Relaxed surfaces of MoTeSe (Pm)

Miller indices refer to the conventional cell with roughly a = 5.9 Å, b = 3.4 Å, c = 7.2 Å, beta = 103.5°. A slab's termination, or an adsorbate's site, needn't be the most stable one. Unless it was free, the lattice is the bulk crystal's, which may come from another functional.

A (001) slab (4 Mo, 4 Se and 4 Te atoms), relaxed in r2SCAN+rVV10 with the first 4 atoms held:
12
Lattice="3.419 0 0 0 5.9105 0 0 0 25.3163" pbc="T T F"
Se 0 4.793 10.747
Te 1.709 1.821 11.02
Te 0 3.099 14.296
Se 1.709 0.144 14.564
Te 0 4.78 7.286
Se 1.709 1.836 7.562
Mo 0 0.844 9.149
Mo 1.709 3.8 9.159
Mo 1.709 2.109 16.159
Mo 0 5.072 16.163
Se 0 3.101 17.748
Te 1.709 0.141 18.032

A (010) slab (20 Mo, 20 Se and 20 Te atoms), relaxed in r2SCAN+rVV10:
60
Lattice="7.2065 0 0 2.7683 11.4924 0 0 0 31.6749" pbc="T T F"
Te 5.872 4.494 6.881
Se 3.537 5.477 6.969
Te 1.688 2.224 8.232
Mo 4.009 3.421 8.548
Se 6.98 7.529 8.925
Se 5.562 1.582 8.996
Mo 5.003 6.029 8.997
Te 3.504 8.155 9.052
Mo 3.36 0.961 9.94
Te 6.838 4.506 10.544
Se 3.309 4.905 10.518
Te 7.745 10.255 10.497
Mo 5.69 8.534 10.771
Se 4.466 10.775 10.927
Mo 4.715 2.806 11.012
Te 2.339 2.204 12.254
Mo 5.108 5.661 12.327
Se 7.046 7.25 12.43
Te 3.624 7.935 12.419
Se 5.885 1.278 12.614
Mo 6.4 11.329 12.594
Se 3.31 5.009 14.02
Mo 4.414 2.72 14.08
Te 6.655 4.258 14.056
Mo 5.696 8.542 14.14
Te 8.027 9.938 14.19
Se 4.581 10.796 14.237
Te 2.324 2.216 15.777
Mo 5.043 5.593 15.791
Se 7.037 7.165 15.8
Se 5.653 1.419 15.875
Te 3.708 7.963 15.898
Mo 6.428 11.34 15.883
Se 3.197 5.05 17.438
Mo 4.312 2.795 17.535
Te 6.643 4.192 17.485
Mo 5.798 8.466 17.595
Te 8.039 10.004 17.619
Se 4.694 10.756 17.655
Mo 5.016 5.583 19.081
Se 7.27 7.025 19.061
Se 5.662 1.503 19.245
Te 2.24 2.188 19.256
Mo 6.492 11.408 19.348
Te 3.723 7.951 19.421
Se 3.082 5.029 20.748
Mo 6.099 8.552 20.663
Mo 4.306 2.787 20.904
Te 8.222 10.252 21.131
Te 6.36 4.509 21.178
Se 4.693 10.651 21.157
Mo 4.744 6.707 21.735
Te 2.12 2.409 22.623
Mo 3.619 0.283 22.678
Se 5.596 1.783 22.749
Se 6.946 7.328 22.678
Mo 5.393 9.167 23.127
Te 3.073 7.97 23.443
Se 4.921 11.224 24.706
Te 7.256 10.24 24.793

A (102) slab (10 Mo, 10 Se and 10 Te atoms), relaxed in r2SCAN+rVV10 with the first 13 atoms held:
30
Lattice="3.419 0 0 0 15.2174 0 0 0 29.6593" pbc="T T F"
Mo 1.709 4.982 12.336
Se 1.709 9.221 12.732
Te 1.709 2.37 13.079
Mo 0 7.613 13.694
Te 0 11.967 13.855
Se 0 5.134 14.206
Mo 1.709 10.229 15.057
Se 1.709 14.467 15.454
Te 1.709 7.617 15.801
Mo 0 12.86 16.415
Te 0 1.997 16.576
Se 0 10.381 16.927
Mo 1.709 0.258 17.778
Se 1.709 14.001 7.011
Te 0 1.555 8.36
Mo 0 12.914 8.463
Mo 1.709 14.95 9.461
Se 1.709 4.004 10.014
Te 1.709 12.148 10.362
Mo 0 2.389 10.955
Te 0 6.724 11.131
Se 0 15.114 11.367
Se 1.709 4.5 18.059
Te 1.709 12.871 18.535
Mo 0 2.924 19.102
Te 0 7.341 19.203
Se 0 0.449 19.648
Mo 1.709 5.547 20.332
Te 1.709 2.986 21.224
Se 0 5.821 22.136

A (10-2) slab (10 Mo, 10 Se and 10 Te atoms), relaxed in r2SCAN+rVV10 with the first 13 atoms held:
30
Lattice="3.419 0 0 0 12.3196 0 0 0 30.8792" pbc="T T F"
Te 0 3.977 12.045
Se 0 9.463 12.566
Mo 1.709 11.187 13.308
Se 1.709 1.393 13.505
Te 1.709 6.891 14.013
Mo 0 8.754 14.996
Te 0 11.434 15.406
Se 0 4.602 15.927
Mo 1.709 6.325 16.669
Se 1.709 8.851 16.867
Te 1.709 2.03 17.374
Mo 0 3.893 18.357
Te 0 6.573 18.768
Te 1.709 4.454 7.258
Te 0 8.453 7.439
Mo 0 6.153 8.481
Se 0 2.077 9.208
Mo 1.709 3.799 9.961
Se 1.709 6.365 10.281
Te 1.709 11.744 10.639
Mo 0 1.297 11.625
Se 0 12.085 19.275
Mo 1.709 1.47 20.034
Se 1.709 3.99 20.231
Te 1.709 9.465 20.563
Mo 0 11.343 21.703
Te 0 1.701 22.139
Mo 1.709 9.03 23.07
Se 0 7.314 23.427
Se 1.709 11.384 23.625

A (10-2) slab (10 Mo, 10 Se and 10 Te atoms), relaxed in r2SCAN+rVV10 with the first 13 atoms held:
30
Lattice="3.419 0 0 0 12.3196 0 0 0 30.8792" pbc="T T F"
Te 0 3.977 12.045
Se 0 9.463 12.566
Mo 1.709 11.187 13.308
Se 1.709 1.393 13.505
Te 1.709 6.891 14.013
Mo 0 8.754 14.996
Te 0 11.434 15.406
Se 0 4.602 15.927
Mo 1.709 6.325 16.669
Se 1.709 8.851 16.867
Te 1.709 2.03 17.374
Mo 0 3.893 18.357
Te 0 6.573 18.768
Te 1.709 4.458 7.264
Te 0 8.451 7.387
Mo 0 6.148 8.482
Se 0 2.082 9.211
Mo 1.709 3.804 9.96
Se 1.709 6.361 10.28
Te 1.709 11.746 10.639
Mo 0 1.297 11.626
Se 0 12.085 19.27
Mo 1.709 1.468 20.034
Se 1.709 3.989 20.231
Te 1.709 9.462 20.554
Mo 0 11.334 21.695
Te 0 1.693 22.14
Mo 1.709 9.008 23.06
Se 0 7.282 23.258
Se 1.709 11.372 23.615
